Relaxed point defects in Mg2NbTiNO5 (P1)

Each is one defect in a periodic cell, named by the atoms that it adds and removes. Nearby atoms may have rearranged, and its site needn't be the most stable one. Unless it was free, the lattice is the bulk crystal's, which may come from another functional.

One N vacancy (Mg16N7Nb8O40Ti8, charge +3), loosely relaxed in r2SCAN:
79
Lattice="4.6643 -3.2305 -8.5158 4.9082 -9.0859 0.0197 -6.2225 -9.08 0.0028" pbc="T T T"
O 3.497 -19.24 -8.269
O 0.937 -14.82 -8.261
O 6.533 -14.663 -8.3
O 4.221 -10.061 -8.247
Mg 3.067 -6.862 -7.989
Mg 2.572 -15.985 -7.887
Mg 5.693 -11.444 -7.874
Mg 0.237 -11.287 -7.891
N 2.204 -12.103 -7.369
N 4.598 -16.685 -7.33
N 7.725 -12.132 -7.345
Nb 2.028 -19.306 -7.075
Nb 5.071 -14.762 -7.041
Nb -0.476 -14.464 -6.997
Nb 2.726 -10.201 -7.034
O 1.721 -17.325 -6.56
O 4.892 -12.795 -6.568
O -0.596 -12.662 -6.607
O 2.533 -8.217 -6.619
O 3.075 -14.724 -6.217
O 0.715 -10.164 -6.193
O 3.854 -5.663 -6.248
O 6.211 -10.178 -6.134
Ti 2.961 -12.863 -5.863
Ti 0.536 -8.316 -5.871
Ti 3.534 -3.738 -5.818
O 0.192 -15.485 -5.516
Ti 6.289 -8.47 -5.463
O -2.13 -10.88 -5.398
O 3.486 -10.86 -5.372
O 1.053 -6.315 -5.438
Mg 2.549 -16.134 -4.897
Mg -0.009 -11.566 -4.878
Mg 5.447 -11.636 -4.873
Mg 3.078 -7.09 -4.92
O 1.549 -12.855 -4.561
O -0.868 -8.323 -4.572
O 4.702 -8.312 -4.535
O 2.191 -3.743 -4.543
O -1.33 -13.121 -4.081
O 4.228 -13.116 -4.029
O 1.818 -8.552 -4.026
O 1.104 -17.688 -3.945
Mg 0.245 -14.399 -3.651
Mg 0.898 -5.287 -3.718
Mg -2.173 -9.842 -3.616
Mg 3.343 -9.837 -3.642
N 2.226 -15.089 -3.107
N -0.197 -10.532 -3.081
N 2.925 -5.985 -3.089
N 5.383 -10.551 -3.001
Nb -2.749 -13.167 -2.797
Nb 2.763 -13.159 -2.798
Nb 0.345 -8.637 -2.801
Nb -0.417 -17.769 -2.537
O 0.052 -6.663 -2.436
O -0.57 -15.743 -2.324
O -3.037 -11.215 -2.302
O 2.564 -11.198 -2.316
O 0.75 -13.121 -1.956
O -1.714 -8.591 -1.955
O 1.412 -4.106 -1.968
O 3.881 -8.592 -1.892
Ti -1.867 -6.742 -1.651
Ti 0.605 -11.284 -1.59
Ti 3.746 -6.68 -1.606
Ti 1.331 -2.308 -1.577
O -1.303 -4.714 -1.169
O -1.974 -13.795 -1.14
O 1.132 -9.217 -1.131
O -4.445 -9.295 -0.997
Mg 0.724 -5.642 -0.893
Mg 0.084 -14.525 -0.65
Mg -2.37 -10.005 -0.633
Mg 3.11 -10.021 -0.643
O -0.789 -11.229 -0.277
O -3.192 -6.634 -0.276
O 2.358 -6.631 -0.249
O -0.066 -2.361 -0.162

One N vacancy (Mg16N7Nb8O40Ti8, charge +1), loosely relaxed in r2SCAN:
79
Lattice="4.6643 -3.2305 -8.5158 4.9082 -9.0859 0.0197 -6.2225 -9.08 0.0028" pbc="T T T"
O 3.48 -19.256 -8.261
O 1.009 -14.82 -8.292
O 6.571 -14.696 -8.275
O 4.161 -10.11 -8.257
Mg 2.607 -16.005 -7.895
Mg 0.161 -11.394 -7.884
Mg 5.706 -11.43 -7.892
Mg 3.202 -6.852 -7.894
N 4.609 -16.686 -7.334
N 2.156 -12.145 -7.349
N 7.719 -12.142 -7.344
Nb 2.015 -19.318 -7.033
Nb 5.105 -14.762 -7.036
Nb -0.396 -14.695 -7.021
Nb 2.673 -10.231 -7.035
O 1.746 -17.334 -6.596
O -0.701 -12.778 -6.576
O 4.89 -12.796 -6.58
O 2.476 -8.251 -6.601
O 3.093 -14.736 -6.197
O 0.658 -10.192 -6.194
O 6.18 -10.163 -6.205
O 3.759 -5.683 -6.207
Ti 0.508 -8.334 -5.867
Ti 3.601 -3.827 -5.873
Ti 2.958 -12.882 -5.849
Ti 6.139 -8.357 -5.718
O 0.367 -15.401 -5.396
O 3.472 -10.865 -5.381
O -2.126 -10.84 -5.38
O 1.02 -6.323 -5.409
Mg 2.425 -16.146 -4.895
Mg -0.061 -11.61 -4.889
Mg 5.493 -11.631 -4.901
Mg 3.053 -7.09 -4.91
O 1.571 -12.822 -4.526
O -0.888 -8.286 -4.547
O 4.677 -8.292 -4.543
O 2.222 -3.745 -4.54
O 1.089 -17.614 -4.021
O -1.31 -13.112 -4.04
O 4.249 -13.107 -4.013
O 1.801 -8.562 -4.023
Mg 0.915 -5.281 -3.671
Mg 0.269 -14.362 -3.625
Mg -2.208 -9.806 -3.636
Mg 3.364 -9.827 -3.636
N 2.27 -15.065 -3.066
N -0.197 -10.527 -3.081
N 5.381 -10.539 -3.055
N 2.927 -5.991 -3.088
Nb -2.771 -13.16 -2.809
Nb 2.793 -13.152 -2.766
Nb 0.331 -8.626 -2.793
Nb -0.356 -17.718 -2.689
O 0.085 -6.651 -2.359
O -0.553 -15.731 -2.317
O -3.024 -11.192 -2.326
O 2.564 -11.182 -2.312
O 1.414 -4.07 -1.959
O 0.768 -13.12 -1.932
O -1.712 -8.586 -1.946
O 3.891 -8.587 -1.925
Ti 0.624 -11.268 -1.598
Ti -1.837 -6.737 -1.609
Ti 3.737 -6.707 -1.598
Ti 1.297 -2.236 -1.611
O -1.972 -13.793 -1.145
O -4.437 -9.272 -1.088
O 1.13 -9.232 -1.129
O -1.298 -4.692 -1.121
Mg 0.723 -5.535 -0.754
Mg 0.074 -14.552 -0.642
Mg -2.38 -10.027 -0.645
Mg 3.174 -10.03 -0.639
O -0.763 -11.219 -0.271
O -3.211 -6.67 -0.271
O 2.349 -6.655 -0.272
O -0.069 -2.25 -0.219

One N vacancy (Mg16N7Nb8O40Ti8, charge -1), loosely relaxed in r2SCAN:
79
Lattice="4.6643 -3.2305 -8.5158 4.9082 -9.0859 0.0197 -6.2225 -9.08 0.0028" pbc="T T T"
O 0.991 -14.844 -8.317
O 6.569 -14.706 -8.273
O 4.153 -10.142 -8.25
O 3.459 -19.259 -8.244
Mg 2.599 -15.997 -7.904
Mg 0.106 -11.464 -7.876
Mg 5.718 -11.416 -7.885
Mg 3.216 -6.868 -7.908
N 2.148 -12.151 -7.35
N 4.609 -16.684 -7.336
N 7.728 -12.161 -7.347
Nb -0.443 -14.911 -7.05
Nb 2.654 -10.235 -7.052
Nb 1.971 -19.327 -6.994
Nb 5.102 -14.765 -7.033
O 1.776 -17.319 -6.605
O 4.892 -12.791 -6.582
O 2.444 -8.259 -6.602
O -0.683 -12.801 -6.531
O 3.104 -14.734 -6.19
O 0.641 -10.198 -6.193
O 6.227 -10.174 -6.214
O 3.755 -5.74 -6.219
Ti 0.499 -8.343 -5.865
Ti 3.691 -3.859 -5.921
Ti 2.949 -12.879 -5.845
Ti 6.135 -8.232 -5.787
O 3.46 -10.864 -5.389
O -2.1 -10.848 -5.37
O 1.012 -6.32 -5.402
O 0.409 -15.391 -5.281
Mg 2.375 -16.137 -4.885
Mg -0.07 -11.644 -4.901
Mg 5.541 -11.618 -4.919
Mg 3.045 -7.099 -4.902
O 2.257 -3.76 -4.558
O 1.593 -12.797 -4.504
O -0.891 -8.273 -4.542
O 4.666 -8.263 -4.535
O 1.153 -17.614 -3.985
O -1.295 -13.108 -3.992
O 4.268 -13.106 -4.017
O 1.788 -8.564 -4.024
Mg 0.934 -5.271 -3.66
Mg 0.277 -14.354 -3.605
Mg -2.196 -9.807 -3.635
Mg 3.375 -9.813 -3.642
N 2.285 -15.051 -3.065
N -0.182 -10.528 -3.082
N 5.381 -10.528 -3.096
N 2.927 -5.997 -3.085
Nb -0.339 -17.706 -2.778
Nb -2.794 -13.148 -2.812
Nb 2.814 -13.142 -2.766
Nb 0.318 -8.618 -2.782
O -0.548 -15.729 -2.297
O -3.008 -11.181 -2.339
O 2.55 -11.161 -2.313
O 0.099 -6.637 -2.344
O 1.406 -4.056 -1.967
O 0.781 -13.127 -1.91
O -1.684 -8.582 -1.936
O 3.87 -8.582 -1.936
Ti 0.631 -11.275 -1.597
Ti -1.827 -6.702 -1.602
Ti 3.738 -6.718 -1.59
Ti 1.259 -2.19 -1.597
O -1.975 -13.787 -1.142
O -4.446 -9.265 -1.125
O 1.121 -9.232 -1.12
O -1.3 -4.719 -1.104
Mg -2.413 -10.031 -0.658
Mg 0.713 -5.483 -0.704
Mg 0.048 -14.577 -0.632
Mg 3.172 -10.012 -0.65
O -0.768 -11.209 -0.268
O -3.219 -6.671 -0.271
O 2.334 -6.654 -0.282
O -0.126 -2.164 -0.31

One N vacancy (Mg16N7Nb8O40Ti8, atomic moments summing to 0.9 μB), loosely relaxed in r2SCAN:
79
Lattice="4.6643 -3.2305 -8.5158 4.9082 -9.0859 0.0197 -6.2225 -9.08 0.0028" pbc="T T T"
O 3.476 -19.259 -8.251
O 0.999 -14.833 -8.318
O 6.568 -14.701 -8.275
O 4.158 -10.117 -8.254
Mg 2.599 -16.005 -7.902
Mg 0.133 -11.438 -7.88
Mg 5.714 -11.421 -7.89
Mg 3.215 -6.853 -7.892
N 2.156 -12.144 -7.353
N 4.608 -16.685 -7.337
N 7.726 -12.152 -7.346
Nb 2.003 -19.322 -7.013
Nb -0.417 -14.815 -7.028
Nb 5.101 -14.766 -7.033
Nb 2.661 -10.227 -7.042
O 1.769 -17.335 -6.603
O 4.889 -12.793 -6.582
O 2.46 -8.252 -6.602
O -0.678 -12.802 -6.549
O 3.097 -14.735 -6.196
O 0.65 -10.195 -6.195
O 6.209 -10.177 -6.207
O 3.739 -5.71 -6.205
Ti 2.952 -12.882 -5.852
Ti 0.503 -8.338 -5.867
Ti 3.654 -3.846 -5.903
Ti 6.134 -8.316 -5.751
O 3.465 -10.864 -5.388
O -2.105 -10.842 -5.375
O 1.013 -6.322 -5.404
O 0.371 -15.392 -5.319
Mg 2.393 -16.142 -4.896
Mg -0.066 -11.631 -4.898
Mg 5.522 -11.628 -4.91
Mg 3.047 -7.093 -4.902
O 1.586 -12.808 -4.512
O -0.888 -8.276 -4.546
O 4.661 -8.273 -4.527
O 2.242 -3.754 -4.55
O 1.127 -17.61 -4.013
O -1.304 -13.108 -4.014
O 4.259 -13.105 -4.014
O 1.792 -8.564 -4.025
Mg 0.925 -5.274 -3.665
Mg 0.265 -14.357 -3.609
Mg -2.203 -9.802 -3.64
Mg 3.371 -9.818 -3.639
N 2.281 -15.056 -3.062
N -0.187 -10.526 -3.082
N 5.381 -10.535 -3.078
N 2.922 -5.995 -3.083
Nb -2.785 -13.152 -2.811
Nb 2.801 -13.147 -2.77
Nb 0.326 -8.62 -2.79
Nb -0.35 -17.707 -2.747
O -0.549 -15.729 -2.303
O -3.014 -11.183 -2.338
O 2.558 -11.175 -2.314
O 0.093 -6.642 -2.349
O 1.408 -4.06 -1.962
O 0.772 -13.122 -1.92
O -1.698 -8.582 -1.94
O 3.877 -8.587 -1.924
Ti 0.624 -11.272 -1.594
Ti -1.83 -6.723 -1.604
Ti 3.739 -6.715 -1.594
Ti 1.284 -2.207 -1.604
O -1.973 -13.791 -1.144
O -4.449 -9.268 -1.111
O 1.123 -9.233 -1.127
O -1.301 -4.695 -1.115
Mg -2.402 -10.028 -0.655
Mg 0.726 -5.508 -0.731
Mg 0.061 -14.567 -0.637
Mg 3.175 -10.021 -0.642
O -0.768 -11.215 -0.27
O -3.211 -6.67 -0.272
O 2.343 -6.658 -0.275
O -0.095 -2.199 -0.261

One N vacancy (Mg16N7Nb8O40Ti8, charge +2, atomic moments summing to 0.6 μB), loosely relaxed in r2SCAN:
79
Lattice="4.6643 -3.2305 -8.5158 4.9082 -9.0859 0.0197 -6.2225 -9.08 0.0028" pbc="T T T"
O 3.497 -19.251 -8.268
O 0.969 -14.811 -8.271
O 6.552 -14.673 -8.286
O 4.191 -10.089 -8.256
Mg 2.589 -15.991 -7.895
Mg 5.702 -11.441 -7.885
Mg 0.204 -11.345 -7.889
Mg 3.135 -6.845 -7.941
N 2.182 -12.121 -7.361
N 4.602 -16.683 -7.335
N 7.724 -12.142 -7.348
Nb 2.026 -19.307 -7.065
Nb 5.086 -14.762 -7.039
Nb -0.429 -14.602 -6.984
Nb 2.701 -10.21 -7.035
O 1.738 -17.337 -6.594
O 4.89 -12.794 -6.574
O -0.643 -12.74 -6.602
O 2.5 -8.23 -6.615
O 3.085 -14.729 -6.208
O 0.682 -10.178 -6.195
O 6.194 -10.18 -6.175
O 3.825 -5.672 -6.225
Ti 2.959 -12.871 -5.858
Ti 0.517 -8.323 -5.869
Ti 3.564 -3.772 -5.847
Ti 6.186 -8.417 -5.618
O 0.32 -15.418 -5.42
O -2.123 -10.868 -5.398
O 3.478 -10.859 -5.378
O 1.038 -6.315 -5.425
Mg 2.455 -16.141 -4.901
Mg -0.036 -11.588 -4.884
Mg 5.467 -11.633 -4.887
Mg 3.057 -7.084 -4.919
O -0.887 -8.298 -4.565
O 4.677 -8.298 -4.551
O 2.207 -3.743 -4.55
O 1.566 -12.828 -4.538
O -1.318 -13.109 -4.058
O 1.085 -17.639 -4.012
O 4.243 -13.108 -4.02
O 1.802 -8.554 -4.029
Mg 0.908 -5.283 -3.694
Mg 0.258 -14.37 -3.628
Mg -2.197 -9.816 -3.638
Mg 3.351 -9.825 -3.641
N 2.249 -15.07 -3.085
N -0.201 -10.527 -3.08
N 2.925 -5.984 -3.091
N 5.381 -10.543 -3.028
Nb -2.757 -13.156 -2.802
Nb 2.783 -13.154 -2.778
Nb 0.333 -8.629 -2.802
Nb -0.373 -17.74 -2.63
O 0.071 -6.652 -2.395
O -0.562 -15.735 -2.321
O -3.032 -11.199 -2.318
O 2.563 -11.186 -2.315
O -1.716 -8.582 -1.957
O 1.416 -4.084 -1.962
O 0.76 -13.117 -1.941
O 3.893 -8.591 -1.922
Ti 0.615 -11.273 -1.592
Ti -1.85 -6.731 -1.631
Ti 3.745 -6.698 -1.612
Ti 1.308 -2.268 -1.587
O -1.973 -13.793 -1.145
O -4.436 -9.276 -1.054
O 1.129 -9.222 -1.138
O -1.294 -4.696 -1.14
Mg 0.726 -5.589 -0.824
Mg 0.082 -14.538 -0.645
Mg -2.376 -10.01 -0.646
Mg 3.149 -10.024 -0.647
O -0.78 -11.221 -0.275
O -3.201 -6.653 -0.273
O 2.357 -6.649 -0.265
O -0.071 -2.293 -0.193
